Relaxed surfaces of K2Hg3Ge2S8 (Aea2)

Miller indices refer to the conventional cell with roughly a = 19.1 Å, b = 9.6 Å, c = 8.3 Å. A slab's termination, or an adsorbate's site, needn't be the most stable one. Unless it was free, the lattice is the bulk crystal's, which may come from another functional.

A (210) slab with NH3 added as an adsorbate (12 Ge, 3 H, 18 Hg, 12 K, 1 N and 48 S atoms), relaxed in r2SCAN with the first 60 atoms held:
94
Lattice="8.3557 0 0 0 27.5937 0 0 0 25.819" pbc="T T F"
S 5.392 1.358 6.51
S 2.921 26.224 6.493
S 5.641 22.082 6.585
S 5.155 14.453 6.747
S 3.063 19.488 6.732
S 3.122 5.414 7.144
S 2.853 11.854 7.146
S 5.555 8 7.246
Hg 3.988 3.155 7.5
K 0.182 20.736 7.76
Hg 5.762 24.099 7.826
Ge 4.209 27.551 7.762
Ge 4.228 20.836 7.851
K 0.164 0.213 8.001
Hg 2.584 24.434 8.093
Ge 4.173 13.197 8.32
Hg 6.012 16.03 8.302
K 0.032 6.22 8.44
Ge 4.335 6.613 8.53
Hg 2.719 9.93 8.615
Hg 5.857 9.894 8.733
K 0.152 13.402 8.754
S 5.647 26.223 8.926
S 3.05 1.288 9.099
S 3.029 22.28 9.152
S 5.449 19.629 9.387
S 3.091 14.752 9.575
S 5.506 5.214 9.8
S 5.506 12.085 9.772
S 3.039 7.895 9.891
S 7.217 22.898 9.979
S 1.328 18.709 10.098
S 1.328 25.58 10.07
S 7.269 16.042 10.294
S 7.217 8.536 10.539
S 1.363 11.151 10.518
S 7.269 1.953 10.584
S 1.363 4.458 10.726
K 4.249 17.333 11.241
Hg 1.601 20.793 11.315
Ge 0.102 24.136 11.261
Hg 5.779 20.9 11.423
K 4.249 24.422 11.434
Ge 0.102 17.503 11.53
Hg 3.115 13.654 11.659
Hg 7.292 27.451 11.659
Ge 0.102 9.805 11.789
K 4.249 2.886 11.885
Hg 5.779 6.409 11.896
Hg 1.601 6.516 12.004
Ge 0.102 3.173 12.058
K 4.249 9.976 12.078
S 1.363 22.851 12.593
S 7.269 25.356 12.735
S 1.363 16.158 12.801
S 7.217 18.773 12.78
S 7.269 11.267 13.025
S 1.328 1.729 13.249
S 1.328 8.6 13.221
S 7.217 4.41 13.34
S 5.495 22.027 13.572
S 5.622 15.388 13.671
S 3.275 12.614 13.773
S 2.972 19.368 13.822
S 5.426 7.628 13.969
S 3.022 4.966 14.191
S 3.135 25.95 14.316
S 5.677 1.063 14.383
K 0.16 13.896 14.661
Hg 5.926 17.495 14.789
Hg 2.764 17.216 14.88
K 0.101 21.007 14.877
Ge 4.4 20.68 14.968
Hg 6.339 10.585 15.084
Ge 4.444 14.079 15.069
Hg 2.595 2.784 15.241
K 0.239 27.008 15.293
Hg 5.81 3.155 15.505
K 0.231 6.434 15.466
Ge 4.24 6.36 15.473
Ge 4.273 27.316 15.584
Hg 4.231 24.123 16.074
S 5.739 19.404 16.237
S 2.979 15.279 16.271
S 3.213 21.957 16.323
S 5.749 12.931 16.369
S 5.684 5.177 16.748
S 3.053 7.665 16.666
H 4.763 9.041 16.778
S 3.009 1.059 16.878
N 5.609 9.635 16.934
S 5.547 26.012 16.866
H 6.287 9.067 17.43
H 5.343 10.414 17.532

A (210) slab with NH3 added as an adsorbate (12 Ge, 3 H, 18 Hg, 12 K, 1 N and 48 S atoms), relaxed in r2SCAN with the first 60 atoms held:
94
Lattice="8.3557 0 0 0 27.5937 0 0 0 25.819" pbc="T T F"
S 5.392 1.358 6.51
S 2.921 26.224 6.493
S 5.641 22.082 6.585
S 5.155 14.453 6.747
S 3.063 19.488 6.732
S 3.122 5.414 7.144
S 2.853 11.854 7.146
S 5.555 8 7.246
Hg 3.988 3.155 7.5
K 0.182 20.736 7.76
Hg 5.762 24.099 7.826
Ge 4.209 27.551 7.762
Ge 4.228 20.836 7.851
K 0.164 0.213 8.001
Hg 2.584 24.434 8.093
Ge 4.173 13.197 8.32
Hg 6.012 16.03 8.302
K 0.032 6.22 8.44
Ge 4.335 6.613 8.53
Hg 2.719 9.93 8.615
Hg 5.857 9.894 8.733
K 0.152 13.402 8.754
S 5.647 26.223 8.926
S 3.05 1.288 9.099
S 3.029 22.28 9.152
S 5.449 19.629 9.387
S 3.091 14.752 9.575
S 5.506 5.214 9.8
S 5.506 12.085 9.772
S 3.039 7.895 9.891
S 7.217 22.898 9.979
S 1.328 18.709 10.098
S 1.328 25.58 10.07
S 7.269 16.042 10.294
S 7.217 8.536 10.539
S 1.363 11.151 10.518
S 7.269 1.953 10.584
S 1.363 4.458 10.726
K 4.249 17.333 11.241
Hg 1.601 20.793 11.315
Ge 0.102 24.136 11.261
Hg 5.779 20.9 11.423
K 4.249 24.422 11.434
Ge 0.102 17.503 11.53
Hg 3.115 13.654 11.659
Hg 7.292 27.451 11.659
Ge 0.102 9.805 11.789
K 4.249 2.886 11.885
Hg 5.779 6.409 11.896
Hg 1.601 6.516 12.004
Ge 0.102 3.173 12.058
K 4.249 9.976 12.078
S 1.363 22.851 12.593
S 7.269 25.356 12.735
S 1.363 16.158 12.801
S 7.217 18.773 12.78
S 7.269 11.267 13.025
S 1.328 1.729 13.249
S 1.328 8.6 13.221
S 7.217 4.41 13.34
S 5.498 22.045 13.557
S 5.661 15.362 13.721
S 5.718 7.722 13.823
S 3.251 12.602 13.763
S 2.95 19.392 13.86
S 3.07 26.11 14.332
S 5.623 1.246 14.431
S 2.879 5.545 14.599
K 0.146 13.771 14.622
Hg 5.921 17.499 14.806
Hg 2.776 17.201 14.87
K 0.097 21.008 14.879
Ge 4.399 20.719 14.97
Hg 2.507 3.085 15.117
Hg 5.798 10.473 15.125
Ge 4.437 14.031 15.065
K 0.149 27.108 15.351
K 0.01 6.783 15.541
Ge 4.585 6.779 15.502
Hg 5.718 3.345 15.559
Ge 4.176 27.508 15.602
Hg 4.186 24.263 16.052
S 5.735 19.431 16.232
S 3.014 15.264 16.276
S 3.251 22.049 16.314
S 5.672 12.765 16.352
S 4.427 8.743 16.549
S 2.928 1.33 16.814
S 5.725 5.378 16.82
S 5.426 26.194 16.903
H 1.809 8.923 17.203
N 0.952 8.51 17.566
H 0.361 9.282 17.858
H 1.224 8.041 18.424

A (210) slab (12 Ge, 18 Hg, 12 K and 48 S atoms), relaxed in r2SCAN with the first 60 atoms held:
90
Lattice="8.3557 0 0 0 27.5937 0 0 0 25.819" pbc="T T F"
S 5.392 1.358 6.51
S 2.921 26.224 6.493
S 5.641 22.082 6.585
S 5.155 14.453 6.747
S 3.063 19.488 6.732
S 3.122 5.414 7.144
S 2.853 11.854 7.146
S 5.555 8 7.246
Hg 3.988 3.155 7.5
K 0.182 20.736 7.76
Hg 5.762 24.099 7.826
Ge 4.209 27.551 7.762
Ge 4.228 20.836 7.851
K 0.164 0.213 8.001
Hg 2.584 24.434 8.093
Ge 4.173 13.197 8.32
Hg 6.012 16.03 8.302
K 0.032 6.22 8.44
Ge 4.335 6.613 8.53
Hg 2.719 9.93 8.615
Hg 5.857 9.894 8.733
K 0.152 13.402 8.754
S 5.647 26.223 8.926
S 3.05 1.288 9.099
S 3.029 22.28 9.152
S 5.449 19.629 9.387
S 3.091 14.752 9.575
S 5.506 5.214 9.8
S 5.506 12.085 9.772
S 3.039 7.895 9.891
S 7.217 22.898 9.979
S 1.328 18.709 10.098
S 1.328 25.58 10.07
S 7.269 16.042 10.294
S 7.217 8.536 10.539
S 1.363 11.151 10.518
S 7.269 1.953 10.584
S 1.363 4.458 10.726
K 4.249 17.333 11.241
Hg 1.601 20.793 11.315
Ge 0.102 24.136 11.261
Hg 5.779 20.9 11.423
K 4.249 24.422 11.434
Ge 0.102 17.503 11.53
Hg 3.115 13.654 11.659
Hg 7.292 27.451 11.659
Ge 0.102 9.805 11.789
K 4.249 2.886 11.885
Hg 5.779 6.409 11.896
Hg 1.601 6.516 12.004
Ge 0.102 3.173 12.058
K 4.249 9.976 12.078
S 1.363 22.851 12.593
S 7.269 25.356 12.735
S 1.363 16.158 12.801
S 7.217 18.773 12.78
S 7.269 11.267 13.025
S 1.328 1.729 13.249
S 1.328 8.6 13.221
S 7.217 4.41 13.34
S 5.511 22.032 13.568
S 3.209 12.628 13.784
S 3.006 19.375 13.791
S 5.459 7.684 13.93
S 5.678 15.244 13.927
S 3.036 5.038 14.162
S 3.11 25.989 14.29
S 5.658 1.108 14.389
K 0.266 13.847 14.59
Hg 5.956 17.485 14.811
Hg 2.727 17.27 14.885
K 0.106 21.067 14.904
Hg 6.033 11.246 15.033
Ge 4.407 20.703 14.97
Hg 2.589 2.882 15.22
Ge 4.236 14.079 15.189
K 0.203 27.093 15.318
Hg 5.767 3.223 15.503
Ge 4.232 6.483 15.467
K 0.184 6.573 15.561
Ge 4.242 27.375 15.576
Hg 4.141 24.186 15.981
S 5.732 19.409 16.239
S 2.814 15.345 16.322
S 3.219 21.965 16.321
S 3.065 7.833 16.58
S 5.643 5.241 16.739
S 5.096 12.662 16.691
S 2.939 1.108 16.832
S 5.482 26.047 16.863
